Relaxed structures: Fm-3m TiN(100) on I-42d CuGaS2(110)

9 cells of TiN(100) on 2 of CuGaS2(110), with [01-3] along [1-11]; the film is strained by +1.5% and −4.0% in the plane and +0.7% along its normal. The learned potential PET-MAD placed the film on the substrate, for up to three pairs of terminations. DFT then relaxed up to 6 Å on each side of the interface, with the rest of the substrate held and the rest of the film rigid, and the same atoms of each slab alone.

The interface (24 Cu, 24 Ga, 54 N, 48 S and 54 Ti atoms), relaxed in r2SCAN+rVV10:
204
Lattice="6.4373 0 0 2.3081 12.1945 0 0 0 48" pbc="T T F"
S 3.248 2.337 6.887
S 7.621 8.434 6.887
S 5.389 5.406 7.211
S 3.324 11.504 7.211
Ga 2.928 0.373 7.732
Cu 5.068 3.237 7.74
Ga 7.301 6.471 7.732
Cu 3.003 9.334 7.74
Cu 2.353 2.87 8.909
Cu 6.726 8.968 8.909
S 6.526 2.283 9.119
S 2.195 5.25 9.086
Ga 4.312 6.092 9.084
S 4.461 8.38 9.119
S 6.568 11.347 9.086
Ga 8.684 12.189 9.084
Cu 7.58 6.093 10.948
Cu 5.516 12.19 10.948
S 3.263 2.287 10.953
Ga 5.424 3.061 10.963
S 5.42 5.346 10.97
S 7.636 8.384 10.953
Ga 3.359 9.158 10.963
S 3.355 11.443 10.97
Cu 0 0 12.839
S 6.467 2.285 12.841
Ga 2.186 3.049 12.839
S 2.218 5.337 12.837
Cu 4.373 6.097 12.839
S 4.402 8.382 12.841
Ga 6.559 9.146 12.839
S 6.59 11.434 12.837
Ga 3.219 0 14.715
S 3.25 2.288 14.717
Cu 5.405 3.049 14.715
S 5.434 5.334 14.713
Ga 1.154 6.097 14.715
S 7.623 8.385 14.717
Cu 3.34 9.146 14.715
S 3.37 11.431 14.713
Ga 0 0 16.591
S 6.469 2.288 16.589
Cu 2.186 3.049 16.591
S 2.216 5.334 16.592
Ga 4.373 6.097 16.591
S 4.404 8.385 16.589
Cu 6.559 9.146 16.591
S 6.588 11.431 16.592
Cu 3.219 0 18.466
S 3.248 2.285 18.465
Ga 5.405 3.049 18.466
S 5.436 5.337 18.468
Cu 1.154 6.097 18.466
S 7.621 8.382 18.465
Ga 3.34 9.146 18.466
S 3.372 11.434 18.468
Cu 0 0 20.342
S 6.467 2.285 20.344
Ga 2.186 3.049 20.342
S 2.218 5.337 20.34
Cu 4.373 6.097 20.342
S 4.402 8.382 20.344
Ga 6.559 9.146 20.342
S 6.59 11.434 20.34
Ga 3.219 0 22.218
S 3.25 2.288 22.22
Cu 5.405 3.049 22.218
S 5.434 5.334 22.216
Ga 1.154 6.097 22.218
S 7.623 8.385 22.22
Cu 3.34 9.146 22.218
S 3.37 11.431 22.216
Cu 2.14 3.05 24.048
S 6.438 2.273 24.078
S 2.237 5.325 24.064
Ga 4.381 6.124 24.074
S 4.424 8.416 24.095
Cu 6.59 9.156 24.127
S 6.572 11.442 24.124
Ga 8.738 12.19 24.097
S 3.148 2.314 25.929
Ga 5.297 3.022 25.923
S 5.494 5.312 25.896
Cu 1.239 6.085 25.937
Cu 3.219 0.031 26.04
S 7.685 8.366 25.974
Ga 3.374 9.171 25.987
S 3.343 11.466 26.035
Cu 3.994 6.08 27.317
Cu 5.976 0.212 27.502
S 6.327 2.399 27.825
S 4.495 8.23 27.781
S 2.016 5.468 27.947
Ga 6.67 9.02 27.918
S 6.433 11.26 27.913
Ga 2.262 3.047 27.981
N 7.051 8.609 29.87
Ti 1.319 6.448 30.333
N 5.801 5.864 30.363
N 3.19 7.239 30.449
Ti 5.077 7.916 30.416
N 4.4 9.986 30.426
Ti 6.295 10.759 30.415
N 3.331 0.509 30.471
Ti 5.276 1.168 30.515
N 0.747 1.809 30.533
Ti 2.675 2.476 30.513
N 4.567 3.176 30.475
Ti 6.47 3.817 30.514
Ti 3.881 5.196 30.503
Ti 2.505 9.292 30.492
N 8.266 11.325 30.453
N 1.962 4.485 30.556
Ti 3.718 12.004 30.564
N 5.259 1.149 32.546
N 6.48 3.866 32.542
N 3.888 5.218 32.525
Ti 5.804 5.91 32.53
N 1.272 6.578 32.477
Ti 3.195 7.25 32.534
N 5.116 7.924 32.476
N 2.49 9.275 32.495
Ti 4.426 9.941 32.546
N 6.335 10.626 32.514
Ti 3.349 0.46 32.597
Ti 0.743 1.832 32.609
N 2.653 2.505 32.591
Ti 4.559 3.181 32.597
Ti 1.955 4.562 32.583
Ti 7.016 8.591 32.604
Ti 8.238 11.303 32.57
N 3.727 11.983 32.55
Ti 3.881 5.225 34.642
Ti 1.276 6.567 34.636
Ti 5.102 7.926 34.61
Ti 2.508 9.274 34.618
Ti 6.331 10.637 34.633
N 3.336 0.474 34.715
Ti 5.253 1.151 34.654
N 0.734 1.829 34.723
Ti 2.651 2.511 34.674
N 4.567 3.187 34.715
Ti 6.482 3.859 34.651
N 1.964 4.537 34.714
N 5.798 5.897 34.686
N 3.187 7.246 34.69
N 7.023 8.604 34.67
N 4.419 9.957 34.694
N 8.247 11.309 34.702
Ti 3.728 11.989 34.655
Ti 3.338 0.475 36.819
N 5.255 1.15 36.787
Ti 0.734 1.83 36.819
N 2.651 2.505 36.787
Ti 4.566 3.185 36.819
N 6.484 3.86 36.787
Ti 1.962 4.54 36.819
N 3.879 5.215 36.787
Ti 5.795 5.894 36.819
N 1.274 6.57 36.787
Ti 3.19 7.25 36.819
N 5.107 7.925 36.787
Ti 7.023 8.604 36.819
N 2.503 9.28 36.787
Ti 4.418 9.959 36.819
N 6.335 10.635 36.787
Ti 8.251 11.314 36.819
N 3.731 11.99 36.787
N 3.338 0.472 38.929
Ti 5.253 1.15 38.906
N 0.733 1.827 38.929
Ti 2.648 2.505 38.906
N 4.566 3.182 38.929
Ti 6.481 3.86 38.906
N 1.961 4.537 38.929
Ti 3.876 5.215 38.906
N 5.794 5.891 38.929
Ti 1.272 6.57 38.906
N 3.19 7.246 38.929
Ti 5.105 7.924 38.906
N 7.022 8.601 38.929
Ti 2.5 9.28 38.906
N 4.418 9.956 38.929
Ti 6.333 10.634 38.906
N 8.251 11.311 38.929
Ti 3.728 11.989 38.906
Ti 3.338 0.472 40.924
Ti 0.733 1.827 40.924
Ti 4.566 3.182 40.924
Ti 1.961 4.537 40.924
Ti 5.794 5.891 40.924
Ti 3.189 7.247 40.924
Ti 7.022 8.601 40.924
Ti 4.418 9.956 40.924
Ti 8.25 11.311 40.924
N 5.254 1.152 41.126
N 2.649 2.507 41.126
N 6.482 3.862 41.126
N 3.877 5.217 41.126
N 1.273 6.572 41.126
N 5.106 7.927 41.126
N 2.501 9.281 41.126
N 6.334 10.636 41.126
N 3.729 11.991 41.126

The strained slab of Fm-3m TiN(100) alone (54 N and 54 Ti atoms), relaxed in r2SCAN+rVV10:
108
Lattice="6.4373 0 0 2.3081 12.1945 0 0 0 24" pbc="T T F"
N 3.337 0.482 6.633
N 0.732 1.837 6.633
N 4.565 3.192 6.633
N 1.96 4.546 6.633
N 5.793 5.901 6.633
N 3.188 7.256 6.633
N 7.021 8.611 6.633
N 4.416 9.966 6.633
N 8.249 11.321 6.633
Ti 5.253 1.159 6.821
Ti 2.648 2.514 6.821
Ti 6.481 3.869 6.821
Ti 3.877 5.224 6.821
Ti 1.272 6.579 6.821
Ti 5.105 7.933 6.821
Ti 2.5 9.289 6.821
Ti 6.333 10.643 6.821
Ti 3.728 11.998 6.821
Ti 3.337 0.482 8.842
N 5.253 1.159 8.801
Ti 0.732 1.837 8.842
N 2.648 2.514 8.801
Ti 4.565 3.192 8.842
N 6.481 3.869 8.801
Ti 1.96 4.546 8.842
N 3.877 5.224 8.801
Ti 5.793 5.901 8.842
N 1.272 6.579 8.801
Ti 3.188 7.256 8.842
N 5.105 7.934 8.801
Ti 7.021 8.611 8.842
N 2.5 9.289 8.801
Ti 4.417 9.966 8.842
N 6.333 10.643 8.801
Ti 8.249 11.321 8.842
N 3.728 11.998 8.801
Ti 5.253 1.159 10.894
Ti 2.649 2.514 10.894
Ti 6.482 3.869 10.894
Ti 3.877 5.224 10.894
Ti 1.272 6.578 10.894
Ti 5.105 7.933 10.894
Ti 2.501 9.288 10.894
Ti 6.333 10.643 10.894
Ti 3.729 11.998 10.894
N 3.337 0.481 10.966
N 0.733 1.836 10.966
N 4.565 3.191 10.966
N 1.961 4.546 10.966
N 5.793 5.901 10.966
N 3.189 7.256 10.966
N 7.022 8.611 10.966
N 4.417 9.966 10.966
N 8.25 11.321 10.966
N 5.254 1.158 13.047
N 2.649 2.513 13.047
N 6.482 3.868 13.047
N 3.877 5.223 13.047
N 1.273 6.578 13.047
N 5.106 7.933 13.047
N 2.501 9.288 13.047
N 6.334 10.643 13.047
N 3.729 11.998 13.047
Ti 3.337 0.483 13.08
Ti 0.732 1.838 13.08
Ti 4.565 3.192 13.08
Ti 1.96 4.548 13.08
Ti 5.793 5.902 13.08
Ti 3.188 7.257 13.08
Ti 7.021 8.612 13.08
Ti 4.417 9.967 13.08
Ti 8.249 11.322 13.08
N 3.336 0.48 15.189
Ti 5.251 1.158 15.167
N 0.732 1.835 15.189
Ti 2.647 2.513 15.167
N 4.564 3.189 15.189
Ti 6.479 3.868 15.167
N 1.96 4.544 15.189
Ti 3.875 5.223 15.167
N 5.793 5.899 15.189
Ti 1.27 6.577 15.167
N 3.188 7.254 15.189
Ti 5.103 7.932 15.167
N 7.021 8.609 15.189
Ti 2.498 9.287 15.167
N 4.416 9.964 15.189
Ti 6.331 10.642 15.167
N 8.249 11.319 15.189
Ti 3.727 11.997 15.167
Ti 3.336 0.48 17.184
Ti 0.732 1.835 17.184
Ti 4.564 3.189 17.184
Ti 1.96 4.545 17.184
Ti 5.792 5.899 17.184
Ti 3.188 7.254 17.184
Ti 7.021 8.609 17.184
Ti 4.416 9.964 17.184
Ti 8.249 11.319 17.184
N 5.252 1.16 17.386
N 2.648 2.515 17.386
N 6.48 3.87 17.386
N 3.876 5.224 17.386
N 1.271 6.579 17.386
N 5.104 7.934 17.386
N 2.499 9.289 17.386
N 6.332 10.644 17.386
N 3.728 11.999 17.386
